Relaxed crystal structures

Sc2NiSi2 (C2/m), relaxed in r2SCAN:
{"group": "C2/m", "cell": {"a": 9.721, "b": 3.979, "c": 9.44, "beta": 118.12}, "sites": [["Sc", "4i", 0.0027, 0, 0.3268], ["Sc", "4i", 0.1857, 0, 0.1023], ["Ni", "4i", 0.2749, 0, 0.6401], ["Si", "4i", 0.3556, 0, 0.4351], ["Si", "4i", 0.4875, 0, 0.1219]]}
